Relaxed point defects in Ca2Ge7O16 (P-4b2)

Each is one defect in a periodic cell, named by the atoms that it adds and removes. Nearby atoms may have rearranged, and its site needn't be the most stable one. Unless it was free, the lattice is the bulk crystal's, which may come from another functional.

Fe in place of one Ge atom (Ca8FeGe27O64, charge -1, atomic moments summing to 4.8 μB), relaxed in r2SCAN:
100
Lattice="0 0 9.3027 11.3725 0 0 0 11.3725 0" pbc="T T T"
Ca 3.783 1.827 0.015
Ge 1.524 4.168 0.008
O 8.181 0.28 1.02
O 2.494 5.382 1.049
O 8.912 5.975 1.043
O 1.923 2.66 1.079
O 7.628 2.993 1.08
O 3.704 8.26 1.128
O 9.419 8.702 1.069
O 3.198 11.148 1.09
O 5.692 1.261 1.152
O 0.01 4.364 1.165
O 11.369 7.05 1.17
O 5.738 9.879 1.312
O 4.927 4.095 1.548
O 0.771 9.811 1.546
O 10.572 1.601 1.556
O 6.487 7.235 1.551
Ge 0.733 2.133 2.289
Ge 6.452 3.559 2.284
Ge 0.012 5.704 2.321
Ge 4.972 7.859 2.273
Ge 10.624 9.236 2.266
Ge 5.71 11.306 2.325
Ge 9.212 0.741 2.377
Ge 3.584 4.962 2.38
Ge 7.851 6.434 2.384
Ge 2.134 10.649 2.381
O 1.543 0.784 3.149
O 7.329 4.89 3.112
O 4.18 6.446 3.134
O 9.78 10.589 3.102
O 7.068 0.024 3.475
O 1.352 5.696 3.48
O 10.044 5.711 3.479
O 4.387 11.357 3.496
O 8.713 1.955 3.578
O 5.987 2.489 3.606
O 0.294 3.23 3.605
O 3.026 3.749 3.564
O 8.372 7.639 3.584
O 11.089 8.181 3.609
O 2.678 9.427 3.556
O 5.405 8.838 3.684
Ca 3.816 1.869 4.634
Ca 9.507 3.819 4.65
Ge 1.534 4.183 4.641
Ca 1.901 7.581 4.649
Ge 7.209 1.521 4.65
Ge 9.874 7.219 4.66
Ca 7.558 9.5 4.667
Ge 4.169 9.852 4.65
O 3.155 11.089 5.617
O 8.178 0.299 5.694
O 1.954 2.681 5.716
O 7.643 3.025 5.723
O 2.497 5.398 5.691
O 8.92 5.979 5.695
O 3.743 8.361 5.744
O 9.439 8.711 5.736
O 5.712 1.379 5.825
O 0.026 4.355 5.821
O 0.015 7.036 5.819
O 5.674 10.07 5.805
O 6.473 7.227 6.15
O 10.578 1.639 6.189
O 4.905 4.091 6.199
O 0.761 9.867 6.167
Ge 0.75 2.161 6.917
Ge 6.429 3.524 6.924
Ge 4.966 7.817 6.918
Ge 10.651 9.269 6.921
Ge 5.623 0.022 6.975
Ge 9.246 0.763 7.017
Ge 3.551 4.935 7.035
Ge 0.019 5.696 6.978
Ge 7.823 6.418 7.011
Ge 2.175 10.655 7.027
O 1.553 0.798 7.749
O 7.29 4.884 7.744
O 4.127 6.454 7.753
O 9.782 10.61 7.755
O 4.196 0.049 7.989
O 6.951 0.004 8.148
O 1.366 5.678 8.128
O 10.053 5.694 8.136
O 8.681 1.94 8.22
O 3.018 3.728 8.231
O 8.35 7.608 8.221
O 5.466 8.879 8.21
O 2.576 9.388 8.172
O 5.968 2.492 8.281
O 0.29 3.222 8.258
O 11.071 8.178 8.25
Ge 7.184 1.495 9.302
Ca 9.493 3.804 9.302
Ge 9.858 7.208 9.292
Ca 1.896 7.576 9.3
Ca 7.517 9.468 9.285
Fe 4.136 9.819 9.301

Fe in place of one Ge atom (Ca8FeGe27O64, charge +1, atomic moments summing to 2.9 μB), relaxed in r2SCAN:
100
Lattice="0 0 9.3027 11.3725 0 0 0 11.3725 0" pbc="T T T"
Ge 9.867 7.201 0.002
Ca 7.586 9.491 0.023
O 2.48 5.407 1.031
O 8.893 5.977 1.035
O 3.214 11.043 1.006
O 8.14 0.287 1.066
O 1.957 2.679 1.07
O 7.619 3.017 1.069
O 3.751 8.414 1.076
O 9.443 8.7 1.079
O 5.647 10.052 1.142
O 5.676 1.337 1.15
O 0.012 4.332 1.178
O 11.371 7.022 1.171
O 10.591 1.59 1.53
O 4.903 4.11 1.542
O 6.487 7.307 1.536
O 0.805 9.768 1.539
Ge 5.683 0.03 2.333
Ge 0.745 2.153 2.258
Ge 6.43 3.559 2.273
Ge 11.368 5.681 2.326
Ge 4.961 7.825 2.278
Ge 10.641 9.229 2.277
Ge 9.247 0.746 2.37
Ge 3.538 4.94 2.365
Ge 7.839 6.437 2.374
Ge 2.144 10.612 2.384
O 1.61 0.787 3.064
O 7.257 4.92 3.102
O 4.076 6.493 3.073
O 9.806 10.594 3.099
O 4.303 11.354 3.442
O 1.34 5.667 3.476
O 10.02 5.696 3.474
O 7.003 11.365 3.5
O 8.705 1.931 3.578
O 5.979 2.465 3.59
O 0.296 3.189 3.616
O 3.022 3.751 3.575
O 8.358 7.638 3.575
O 11.089 8.164 3.613
O 5.404 8.921 3.589
O 2.67 9.418 3.583
Ca 3.808 1.888 4.634
Ca 9.495 3.806 4.65
Ge 4.169 9.852 4.65
Ge 7.205 1.518 4.65
Ge 1.517 4.166 4.65
Ge 9.856 7.202 4.651
Ca 1.867 7.549 4.65
Ca 7.578 9.493 4.665
O 8.153 0.29 5.71
O 1.954 2.668 5.726
O 7.619 3.017 5.722
O 2.479 5.399 5.688
O 8.88 5.981 5.685
O 3.736 8.353 5.716
O 9.441 8.706 5.726
O 3.236 11.087 5.708
O 5.681 1.315 5.8
O 0.012 4.33 5.827
O 11.357 7.023 5.824
O 5.672 9.988 5.855
O 10.608 1.567 6.199
O 4.911 4.12 6.204
O 6.477 7.292 6.236
O 0.809 9.761 6.228
Ge 0.753 2.15 6.926
Ge 6.435 3.56 6.931
Ge 4.928 7.825 6.916
Ge 10.63 9.224 6.937
Ge 9.246 0.741 7.027
Ge 3.543 4.951 7.024
Ge 11.37 5.679 6.975
Ge 7.844 6.429 7.043
Ge 2.144 10.644 7.022
Ge 5.718 11.366 6.966
O 1.625 0.798 7.763
O 7.281 4.903 7.77
O 4.081 6.489 7.762
O 9.797 10.587 7.76
O 1.338 5.68 8.129
O 10.021 5.697 8.123
O 7.024 11.361 8.15
O 8.705 1.93 8.231
O 5.975 2.453 8.235
O 3.016 3.753 8.222
O 8.369 7.642 8.231
O 2.731 9.432 8.222
O 4.366 11.33 8.154
O 0.293 3.201 8.266
O 11.096 8.165 8.269
O 5.361 8.898 8.292
Ge 7.203 1.516 9.301
Ca 3.806 1.896 9.277
Ca 9.494 3.806 9.301
Ge 1.516 4.176 9.299
Ca 1.881 7.562 9.301
Fe 4.187 9.87 9.301
